Relaxed structures: amorphous Si76Al24 oxynitride with 19% N

A learned potential made each cell by melting and quenching, and DFT then relaxed it at 0 K.

A cell of the glass, with its volume free (Al8N12O50Si28), relaxed in r2SCAN+rVV10:
98
Lattice="10.7425 0 0 0 10.7425 0 0 0 10.7425" pbc="T T T"
O 5.748 2.133 0.188
O 3.067 8.259 0.216
O 9.685 0.006 0.298
Al 7.457 1.95 0.398
O 9.944 5.652 0.466
Si 10.58 7.11 0.508
O 8.156 3.7 0.864
O 9.57 8.248 1.058
O 3.327 10.691 1.234
N 5.727 4.81 1.272
O 1.06 9.606 1.301
O 3.269 5.872 1.386
Si 2.624 9.28 1.407
Si 10.205 9.696 1.405
Si 1.377 2.863 1.474
N 3.083 2.676 1.556
O 0.998 6.971 1.64
Al 4.125 4.159 1.916
Si 7.206 4.584 2.031
O 0.345 1.732 2.125
Si 3.689 1.188 2.206
O 8.149 1.568 2.16
O 0.992 4.156 2.391
O 5.289 0.829 2.479
O 8.134 5.829 2.46
Si 2.348 6.824 2.479
N 3.033 8.349 2.842
Si 9.769 1.24 2.904
N 9.751 10.294 2.955
N 6.904 3.656 3.433
O 7.147 9.648 3.475
O 2.915 1.121 3.654
Si 7.613 2.166 3.709
O 4.267 3.517 3.724
Si 5.922 10.698 3.716
O 2.112 5.979 3.818
O 9.176 7.891 3.778
Si 0.937 4.826 3.85
Si 8.846 6.317 3.852
Si 8.703 9.412 4.018
O 10.255 5.514 4.063
N 9.209 2.056 4.291
O 4.7 9.937 4.416
O 6.619 1.19 4.538
Si 5.637 4.125 4.498
O 5.124 5.662 4.47
Si 3.518 8.827 4.454
Al 2.973 2.545 4.608
O 1.587 3.746 4.919
O 7.816 6.083 5.025
O 2.223 9.259 5.297
O 4.142 7.708 5.431
O 8.825 9.842 5.574
Si 4.431 6.209 5.87
Si 9.583 2.311 5.976
O 5.936 3.651 5.974
O 0.242 1.502 6.202
O 9.884 3.858 6.215
O 3.274 2.57 6.33
O 3.216 5.372 6.488
Al 7.392 6.553 6.61
Al 2.21 3.977 6.711
O 8.311 1.865 6.905
Si 1.943 9.394 6.898
O 5.676 6.15 6.951
Si 8.348 9.506 7.135
O 0.377 9.818 7.05
O 8.053 7.959 7.213
O 7.02 10.414 7.35
N 2.496 0.173 7.49
Si 0.803 0.622 7.469
Al 6.258 4.402 7.523
O 7.903 5.153 7.536
Al 9.668 4.833 7.619
Al 3.769 1.479 7.704
O 0.243 6.047 7.694
O 2.116 8.002 7.731
Si 7.187 1.183 7.961
N 5.627 1.78 8.053
O 1.278 3.526 8.068
O 9.197 9.878 8.49
Si 1.241 6.927 8.599
N 0.05 1.277 8.873
Si 0.314 2.959 9.233
N 9.622 3.912 9.217
N 5.604 4.207 9.206
O 3.527 2.301 9.267
Si 9.432 0.4 9.473
N 7.982 1.276 9.531
Si 5.103 2.589 9.495
O 2.419 6.131 9.496
O 0.373 7.611 9.81
O 7.562 5.737 10.232
O 4.989 6.649 10.201
Si 8.864 4.75 10.434
Si 5.966 5.346 10.38
Si 3.441 6.736 10.588
O 0.91 3.118 10.725

A cell of the glass, with its volume free (Al10N12O53Si28), relaxed in r2SCAN+rVV10:
103
Lattice="11.037 0 0 0 11.037 0 0 0 11.037" pbc="T T T"
Si 7.494 0.522 0.232
Al 9.324 5.62 0.308
O 2.763 10.074 0.268
O 4.73 5.849 0.362
Si 9.491 9.417 0.408
O 9.185 3.751 0.459
Si 3.98 7.377 0.582
Si 10.767 3.536 0.813
O 0.074 5.184 0.764
Si 6.322 5.635 0.904
N 0.071 9.23 0.91
Al 1.462 6.021 1.364
O 8.344 8.955 1.44
Al 4.23 1.663 1.548
O 2.627 2.387 1.472
O 6.168 4.292 1.748
O 6.547 6.996 1.711
O 7.364 0.469 1.826
O 9.108 6.517 1.789
Si 3.377 9.824 1.887
N 3.831 8.093 2.114
N 4.428 11.017 2.09
Si 8.001 7.58 2.225
O 0.241 3.074 2.313
O 2.241 4.81 2.384
O 1.147 7.349 2.606
Si 0.445 9.163 2.572
Si 1.842 3.254 2.67
O 5.481 2.135 2.84
Al 6.017 0.298 2.851
N 2.066 9.642 2.992
Si 6.106 3.613 3.192
Si 2.553 7.981 3.261
N 10.349 9.549 3.636
O 7.745 7.787 3.795
O 7.564 3.676 3.884
O 2.335 2.535 4.04
O 5.05 4.422 4.117
O 5.976 10.28 4.183
O 2.815 7.412 4.71
O 8.753 5.805 5.136
Al 2.636 1.397 5.311
Si 8.028 4.351 5.307
Si 8.244 7.341 5.259
Si 10.293 9.57 5.254
Si 5.167 10.254 5.552
Si 5.117 4.585 5.741
O 9.189 8.515 5.821
N 4.236 0.626 5.858
O 9.699 0.053 5.955
O 9.002 3.325 6.046
O 6.766 1.599 6.088
Si 3.615 7.362 6.119
O 0.629 9.222 6.135
O 1.248 0.936 6.174
O 6.671 4.615 6.164
O 4.378 5.931 6.169
N 4.703 8.69 6.184
O 4.488 3.208 6.367
O 7.062 7.357 6.377
O 6.613 10.095 6.545
Al 7.903 0.381 6.651
Si 5.262 1.777 6.686
Si 6.206 8.536 7.017
Si 10.972 0.678 7.062
O 2.589 7.388 7.35
O 10.469 4.829 7.518
Si 9.609 3.456 7.565
O 10.485 2.083 7.681
O 10.679 7.522 7.775
Si 0.454 8.923 7.766
N 10.955 10.472 8.247
O 8.218 0.264 8.297
O 5.295 1.577 8.286
Si 10.707 6.073 8.528
O 6.257 8.508 8.613
O 8.498 3.577 8.677
O 1.214 5.85 8.983
O 3.886 6.137 9.043
Si 2.412 6.904 8.965
O 1.567 8.564 9.072
O 4.312 10.211 9.214
Al 9.394 10.503 9.188
O 2.143 0.966 9.591
N 5.638 3.91 9.707
Si 5.564 2.211 9.783
O 9.72 6.114 9.755
Si 5.605 9.39 9.799
Si 4.28 4.818 9.923
O 9.377 8.902 9.929
Si 3.428 0.192 10.115
Al 7.678 3.658 10.186
O 2.951 4.028 10.288
N 7.066 1.95 10.541
Al 2.227 2.474 10.598
O 6.621 10.329 10.579
O 0.516 2.732 10.744
N 4.318 1.506 10.759
O 4.97 8.318 10.805
Al 1.464 8.843 10.827
O 7.493 5.402 10.871
O 9.1 0.017 11.001
N 2.376 7.162 11.023

A cell of the glass, with its volume free (Al8N12O50Si28), relaxed in r2SCAN+rVV10:
98
Lattice="10.7359 0 0 0 10.7359 0 0 0 10.7359" pbc="T T T"
Si 9.52 0.123 0.03
O 8.212 2.963 0.096
O 10.445 4.167 0.063
O 10.351 6.78 0.149
O 3.692 0.96 0.79
Si 6.772 2.734 0.791
O 1.742 8.485 0.847
Si 10.405 5.486 1.063
O 2.647 3.301 1.21
Si 2.542 4.899 1.158
O 6.13 4.137 1.306
Si 5.407 5.591 1.305
O 4.145 8.479 1.645
N 6.503 9.661 1.58
O 9.515 10.649 1.642
O 1.279 1.132 1.785
Si 2.737 1.799 1.804
O 1.129 5.4 1.812
O 3.875 5.515 1.866
O 9.075 5.545 2.006
N 7.098 1.84 2.229
N 6.351 6.733 2.173
Si 2.642 8.456 2.23
Si 5.673 8.412 2.369
Al 7.718 10.735 2.406
Al 0.309 0.034 2.654
Si 7.78 6.035 2.871
O 1.604 9.592 3.142
O 3.411 1.784 3.281
O 9.24 2.885 3.423
Si 7.607 2.935 3.453
O 7.27 4.601 3.572
O 8.118 9.57 3.597
N 2.567 7.481 3.651
O 10.424 8.162 3.827
O 5.299 8.589 3.92
O 10.187 0.426 4.091
O 8.202 6.971 4.103
O 4.968 3.682 4.316
Si 1.224 8.296 4.316
Si 8.886 8.422 4.349
Si 10.079 1.977 4.45
O 0.887 2.463 4.427
Si 4.108 2.389 4.613
Al 4.15 7.533 4.673
O 7.124 2.503 4.906
Al 6.107 4.769 5.124
O 4.958 1.219 5.377
N 4.969 6.139 5.49
O 7.33 0.258 5.845
O 3.051 2.79 5.8
O 9.424 2.137 5.936
Si 1.483 2.716 5.903
O 1.239 8.306 5.919
O 8.901 8.824 5.908
Si 6.406 1.556 6.021
O 0.72 4.092 6.31
O 7.367 4.723 6.302
O 3.797 8.119 6.539
Si 8.131 9.982 6.758
O 0.943 1.589 7.009
Si 4.716 6.771 6.991
Si 10.058 1.548 7.312
Al 2.179 7.766 7.295
N 9.444 0.012 7.648
N 6.463 2.308 7.563
Al 7.738 3.747 7.627
O 6.95 9.29 7.635
Si 0.377 4.179 7.881
O 3.181 6.208 7.858
N 5.99 6.796 8.097
O 10.688 5.642 8.177
N 9.725 3.071 8.32
Al 10.166 9.223 8.338
O 1.847 3.826 8.534
N 8.959 7.878 8.508
Si 7.271 7.955 8.523
N 4.659 4.205 8.73
N 1.05 8.21 8.711
O 3.976 1.52 8.837
Si 5.262 2.543 8.778
Si 3.071 4.839 8.891
O 7.323 4.653 9.086
Si 5.907 5.405 9.115
Al 10.286 6.909 9.192
O 2.605 10.177 9.715
O 5.271 10.284 9.926
Si 3.904 0.395 10.026
Si 9.615 2.979 10.113
O 6.876 8.26 10.075
Si 1.466 9.116 10.113
O 10.618 9.79 10.138
O 10.223 1.495 10.324
O 5.868 2.24 10.289
O 2.621 5.417 10.342
O 7.977 10.662 10.323
O 5.378 6.035 10.501
Si 6.604 9.726 10.655

A cell of the glass, with its volume free (Al10N12O53Si28), relaxed in r2SCAN+rVV10:
103
Lattice="10.9251 0 0 0 10.9251 0 0 0 10.9251" pbc="T T T"
O 10.162 1.576 0.145
O 9.972 5.775 0.103
N 0.737 10.196 0.058
Si 6.871 2.991 0.178
Si 8.377 5.543 0.349
Si 2.397 6.863 0.399
Si 4.759 7.537 0.358
Si 2.483 9.849 0.479
N 3.489 1.987 0.577
N 3.236 8.335 0.558
O 7.558 1.642 0.826
N 5.766 3.82 1.245
Si 9.048 1.351 1.359
Si 4.182 3.258 1.388
O 3.143 4.502 1.38
O 8.074 8.573 1.415
O 5.431 6.636 1.504
O 7.736 5.527 1.856
N 1.782 6.535 1.926
Al 0.357 10.533 1.96
O 0.629 4.067 2.066
N 2.483 10.517 2.084
N 9.441 10.807 2.118
Al 2.684 1.416 2.167
Si 6.132 5.275 2.159
O 9.372 2.628 2.31
O 0.354 8.828 2.33
O 0.894 1.487 2.354
Si 1.939 4.94 2.413
Si 8.486 9.505 2.708
Si 10.886 2.805 2.789
O 3.848 2.606 2.993
Si 1.157 7.662 3.068
O 7.064 10.111 3.234
Si 2.979 9.888 3.607
N 5.448 5.085 3.723
O 4.568 10.036 3.723
O 2.433 4.679 3.897
O 5.796 7.806 3.933
O 2.4 8.409 3.852
O 8.977 8.51 3.886
O 0.238 6.779 4.025
Al 3.99 4.006 4.226
Si 5.977 9.397 4.169
O 10.923 2.878 4.364
O 8.468 5.557 4.479
Al 9.524 6.972 4.463
O 2.401 0.062 4.673
Si 5.391 6.468 4.762
O 3.837 6.541 5.304
O 8.371 2.422 5.377
Si 9.965 2.523 5.617
O 6.32 9.696 5.731
Si 7.965 5.575 6.01
O 3.739 4.114 6.071
N 6.464 6.409 6.096
O 10.446 1.128 6.211
O 1.304 5.579 6.226
Si 2.653 0.229 6.297
Si 2.926 5.662 6.34
O 2.863 1.837 6.533
N 9.524 6.57 6.511
O 10.305 3.815 6.562
O 4.052 10.444 6.701
Al 7.417 2.72 6.79
Si 10.797 5.289 6.924
O 5.586 2.438 7.024
O 7.757 4.39 7.055
Si 5.418 9.718 7.083
O 1.478 10.377 7.061
O 9.241 9.481 7.154
Al 10.718 10.697 7.176
Si 3.939 2.8 7.347
O 5.128 8.237 7.623
Si 6.189 7.004 7.672
Si 9.184 7.872 7.665
O 3.163 6.257 7.788
O 7.761 1.47 8.027
O 7.619 7.706 8.047
O 6.296 10.524 8.23
Al 8.267 10.713 8.432
Al 5.943 1.384 8.532
O 10.85 5.259 8.543
O 3.655 3.797 8.599
O 4.095 1.43 8.653
O 5.743 5.929 8.763
N 10.179 0.041 8.915
Al 4.101 5.431 8.953
N 10.195 7.807 9.046
O 1.57 1.586 9.622
Si 10.758 6.352 9.714
O 6.045 2.423 9.89
Al 10.218 9.393 9.936
Si 3.163 1.313 9.989
O 8.307 9.557 9.984
Si 0.241 0.785 10.079
O 1.338 6.675 10.178
O 3.313 10.638 10.282
O 3.83 6.259 10.55
O 7.751 6.832 10.506
O 7.981 4.1 10.652
O 5.865 8.553 10.686
Si 7.491 8.388 10.861

A cell of the glass, with its volume free (Al8N12O50Si28), relaxed in r2SCAN+rVV10:
98
Lattice="10.7423 0 0 0 10.7423 0 0 0 10.7423" pbc="T T T"
O 2.903 2.055 0.041
O 4.572 4.982 0.04
O 2.384 8.238 0.235
Si 0.011 3.016 0.294
O 0.659 4.511 0.4
O 9.812 9.652 0.466
Si 2.576 0.588 0.639
Si 10.554 5.875 0.594
O 4.878 7.648 0.607
O 3.842 10.305 0.555
O 9.102 3.125 0.703
Si 7.969 4.581 1.12
Al 4.468 6.126 1.508
O 0.438 2.195 1.605
O 9.303 5.494 1.584
O 8.297 0.678 1.718
O 0.462 6.958 1.672
Si 2.005 7.674 1.727
N 7.009 3.265 1.801
Si 8.342 2.249 2.002
Si 9.282 10.091 1.981
O 2.895 6.442 2.115
O 7.058 5.608 2.211
N 2.308 0.677 2.349
O 4.707 4.737 2.641
Al 7.494 7.285 2.848
O 1.973 8.845 2.82
Si 0.788 1.25 2.897
Si 6.181 4.281 2.881
N 8.594 8.831 2.889
O 10.494 10.729 2.857
O 5.811 7.485 3.125
O 4.38 9.686 3.301
Si 2.834 10.134 3.336
O 9.062 2.752 3.355
Al 10.39 6.279 3.418
O 0.258 4.676 3.534
O 8.665 6.671 4.04
Si 5.078 8.495 4.139
Si 10.272 3.439 4.281
N 0.559 2.036 4.443
O 6.484 3.781 4.409
O 0.063 7.718 4.36
Si 9.279 8.263 4.455
O 2.569 10.71 4.83
O 3.928 7.579 4.864
O 6.235 9.226 5.009
O 4.352 1.865 5.528
Al 5.122 3.377 5.61
N 9.458 4.148 5.607
O 4.415 4.931 5.667
Al 7.664 4.153 5.778
Si 0.626 1.209 5.992
Si 4.086 6.462 6.041
N 8.765 8.918 5.963
O 0.227 10.408 6.009
Si 3.313 0.754 6.08
O 7.177 5.727 6.193
Si 7.259 9.669 6.18
O 7.422 0.571 6.349
O 6.551 3.001 6.738
O 4.072 10.266 6.842
N 2.041 1.482 6.94
O 5.232 7.235 6.921
O 10.23 1.933 6.988
Si 10.162 4.906 6.972
O 2.814 6.319 7.017
O 10.4 6.56 7.248
Al 10.137 9.468 7.162
N 0.947 4.31 7.282
Si 6.882 1.579 7.542
Si 6.468 6.375 7.455
O 6.53 9.301 7.596
Si 2.126 5.256 8.01
Si 5.138 10.029 8.035
Al 1.463 2.764 8.119
O 8.978 4.662 8.134
O 5.672 0.827 8.328
O 5.703 5.258 8.363
O 7.624 6.971 8.445
Si 9.687 1.691 8.498
O 8.097 1.958 8.562
O 9.832 0.055 8.742
Si 0.213 7.083 8.719
N 0.227 8.737 8.681
O 2.844 3.922 8.781
Si 8.48 5.814 9.204
O 1.575 6.287 9.154
O 4.425 9.134 9.17
N 0.114 2.443 9.466
O 5.482 3.034 9.683
Si 5.895 4.581 9.799
N 9.861 6.495 9.939
Si 0.018 9.928 9.894
Al 3.831 3.35 10.174
N 7.443 5.06 10.338
O 1.32 10.73 10.462
Si 3.95 8.782 10.69
